Relaxed structures: Fm-3m Pt(111) on I4/mcm Mo5Ge3(110)

5 cells of Pt(111) on 1 of Mo5Ge3(110), with [1-21] along [001]; the film is strained by +2.8% and −0.1% in the plane and −1.6% along its normal. The learned potential PET-MAD placed the film on the substrate, for up to three pairs of terminations. DFT then relaxed up to 6 Å on each side of the interface, with the rest of the substrate held and the rest of the film rigid, and the same atoms of each slab alone.

The interface (Ge12Mo20Pt30), relaxed in r2SCAN+rVV10:
62
Lattice="4.953 0 0 2.4765 6.952 0 0 0 40.32" pbc="T T F"
Ge 3.71 0.004 7.229
Ge 3.71 6.951 7.224
Ge 4.959 3.475 8.191
Mo 2.476 2.094 8.345
Mo 2.477 4.859 8.345
Mo 4.951 1.11 9.328
Mo 4.955 5.843 9.333
Ge 2.473 1.118 10.691
Mo 3.725 3.475 10.665
Mo 6.177 3.477 10.667
Ge 2.478 5.837 10.691
Mo 4.951 1.07 12.044
Mo 4.953 5.882 12.042
Ge 4.953 3.476 13.004
Mo 2.477 2.135 13.085
Mo 2.477 4.817 13.085
Ge 1.238 0 14.145
Ge 3.715 0 14.145
Mo 4.939 2.135 15.216
Mo 4.957 4.832 15.22
Ge 2.464 3.468 15.273
Mo 2.48 1.061 16.276
Mo 2.46 5.865 16.277
Ge 4.97 1.08 17.569
Mo 1.244 3.461 17.61
Mo 3.706 3.466 17.611
Ge 4.933 5.828 17.611
Mo 2.491 1.044 19.007
Mo 2.418 5.897 19.042
Mo 4.893 2.119 19.832
Mo 4.981 4.84 19.922
Ge 2.473 3.446 20.041
Pt 3.778 0.227 21.381
Pt 1.555 1.726 21.843
Pt 3.737 6.037 21.841
Pt 4.087 3.208 22.046
Pt 6.466 4.532 22.081
Pt 0.632 0.523 24.145
Pt 5.615 6.12 24.114
Pt 3.127 1.886 24.187
Pt 5.642 3.268 24.279
Pt 3.186 4.709 24.254
Pt 2.304 0.533 26.418
Pt 4.787 1.923 26.448
Pt 2.305 6.116 26.426
Pt 2.345 3.32 26.452
Pt 4.823 4.731 26.453
Pt 3.978 0.55 28.648
Pt 1.502 1.941 28.648
Pt 3.978 3.331 28.648
Pt 6.454 4.722 28.648
Pt 3.978 6.112 28.648
Pt 0.665 0.551 30.857
Pt 3.141 1.942 30.857
Pt 5.618 3.332 30.857
Pt 3.141 4.723 30.857
Pt 5.618 6.113 30.857
Pt 2.306 0.554 33.106
Pt 4.782 1.945 33.106
Pt 2.306 3.335 33.106
Pt 4.782 4.726 33.106
Pt 2.306 6.116 33.106

The strained slab of Fm-3m Pt(111) alone (Pt30), relaxed in r2SCAN+rVV10:
30
Lattice="4.953 0 0 2.4765 6.952 0 0 0 25.6" pbc="T T F"
Pt 3.997 0.568 7.279
Pt 1.52 1.958 7.279
Pt 3.997 3.348 7.279
Pt 6.473 4.739 7.279
Pt 3.997 6.129 7.279
Pt 0.656 0.553 9.517
Pt 3.133 1.943 9.517
Pt 5.61 3.334 9.517
Pt 3.133 4.724 9.517
Pt 5.609 6.115 9.517
Pt 2.292 0.538 11.713
Pt 4.769 1.929 11.713
Pt 2.293 3.319 11.713
Pt 4.769 4.709 11.713
Pt 2.292 6.1 11.713
Pt 3.939 0.538 13.905
Pt 1.462 1.929 13.905
Pt 3.939 3.319 13.905
Pt 6.415 4.709 13.905
Pt 3.939 6.1 13.905
Pt 0.626 0.539 16.114
Pt 3.102 1.929 16.114
Pt 5.579 3.32 16.114
Pt 3.102 4.71 16.114
Pt 5.579 6.101 16.114
Pt 2.266 0.542 18.363
Pt 4.743 1.932 18.363
Pt 2.266 3.323 18.363
Pt 4.743 4.713 18.363
Pt 2.266 6.104 18.363

The interface (Ge12Mo20Pt30), relaxed in r2SCAN+rVV10:
62
Lattice="4.953 0 0 2.4765 6.952 0 0 0 40.32" pbc="T T F"
Ge 3.707 0 7.071
Ge 4.962 3.472 7.837
Mo 2.499 2.094 8.082
Mo 2.456 4.859 8.085
Mo 5.069 1.089 8.998
Mo 4.838 5.86 9.006
Mo 3.731 3.465 10.329
Mo 6.174 3.487 10.333
Ge 2.513 1.117 10.395
Ge 2.438 5.838 10.395
Mo 4.955 1.069 11.716
Mo 4.948 5.884 11.715
Ge 4.953 3.476 12.686
Mo 2.477 2.135 12.767
Mo 2.477 4.817 12.767
Ge 1.238 0 13.826
Ge 3.715 0 13.826
Mo 4.953 2.135 14.886
Mo 4.953 4.817 14.886
Ge 2.477 3.476 14.967
Mo 2.451 5.886 15.939
Mo 2.498 1.063 15.952
Ge 4.977 1.12 17.278
Mo 1.253 3.481 17.314
Mo 3.709 3.486 17.327
Ge 4.917 5.819 17.31
Mo 2.55 1.169 18.585
Mo 2.377 5.795 18.585
Mo 4.997 2.217 19.605
Mo 5.02 4.812 19.715
Ge 2.537 3.473 19.887
Ge 1.121 0.007 20.474
Pt 3.697 0.147 20.931
Pt 4.109 2.945 21.97
Pt 1.706 4.483 22.017
Pt 1.607 1.727 22.094
Pt 4.217 5.635 22.307
Pt 0.846 0.26 24.31
Pt 3.322 1.596 24.256
Pt 5.746 3.034 24.328
Pt 3.282 4.351 24.372
Pt 5.887 5.834 24.352
Pt 4.939 1.637 26.548
Pt 2.499 0.255 26.561
Pt 2.458 3.019 26.565
Pt 4.955 4.421 26.574
Pt 2.508 5.822 26.567
Pt 4.132 0.263 28.77
Pt 1.655 1.653 28.77
Pt 4.132 3.043 28.77
Pt 1.655 4.434 28.77
Pt 4.132 5.824 28.77
Pt 0.819 0.263 30.979
Pt 3.295 1.654 30.979
Pt 5.771 3.044 30.979
Pt 3.295 4.435 30.979
Pt 5.771 5.825 30.979
Pt 2.459 0.266 33.229
Pt 4.936 1.657 33.229
Pt 2.459 3.047 33.229
Pt 4.936 4.438 33.229
Pt 2.459 5.828 33.229

The interface (Ge12Mo20Pt30), relaxed in r2SCAN+rVV10:
62
Lattice="4.953 0 0 2.4765 6.952 0 0 0 40.32" pbc="T T F"
Ge 4.96 3.475 7.369
Mo 2.48 2.276 7.649
Mo 2.482 4.679 7.65
Mo 4.955 1.153 8.546
Mo 4.956 5.801 8.55
Mo 3.724 3.475 9.832
Mo 6.177 3.477 9.831
Ge 2.473 1.099 9.858
Ge 2.476 5.855 9.859
Mo 4.951 1.083 11.189
Mo 4.954 5.869 11.188
Mo 2.477 2.139 12.239
Ge 4.952 3.477 12.192
Mo 2.477 4.812 12.24
Ge 1.238 0 13.315
Ge 3.715 0 13.315
Mo 4.953 2.135 14.374
Mo 4.953 4.817 14.374
Ge 2.477 3.476 14.456
Mo 2.486 1.073 15.403
Mo 2.459 5.881 15.405
Ge 4.95 1.126 16.774
Mo 1.243 3.474 16.826
Mo 3.7 3.48 16.832
Ge 4.937 5.829 16.772
Mo 2.483 1.166 18.073
Mo 2.446 5.787 18.075
Mo 4.951 2.209 19.184
Mo 4.974 4.743 19.179
Ge 2.481 3.477 19.412
Ge 3.709 0.032 20.014
Ge 3.71 6.922 19.988
Pt 2.533 2.134 21.612
Pt 4.983 3.482 21.626
Pt 2.505 4.828 21.616
Pt 5.001 0.813 21.922
Pt 4.972 6.151 21.924
Pt 1.579 3.476 24.003
Pt 1.664 0.71 24.103
Pt 4.067 2.116 24.08
Pt 4.046 4.84 24.078
Pt 6.603 6.255 24.097
Pt 3.271 0.705 26.323
Pt 0.778 2.099 26.292
Pt 3.228 3.483 26.306
Pt 5.724 4.869 26.287
Pt 3.267 6.264 26.321
Pt 4.91 0.713 28.508
Pt 2.434 2.103 28.508
Pt 4.91 3.494 28.508
Pt 2.434 4.884 28.508
Pt 4.91 6.274 28.508
Pt 1.597 0.714 30.717
Pt 4.073 2.104 30.717
Pt 1.597 3.495 30.717
Pt 4.073 4.885 30.717
Pt 6.55 6.275 30.717
Pt 3.238 0.717 32.966
Pt 0.761 2.107 32.966
Pt 3.238 3.497 32.966
Pt 5.714 4.888 32.966
Pt 3.238 6.278 32.966
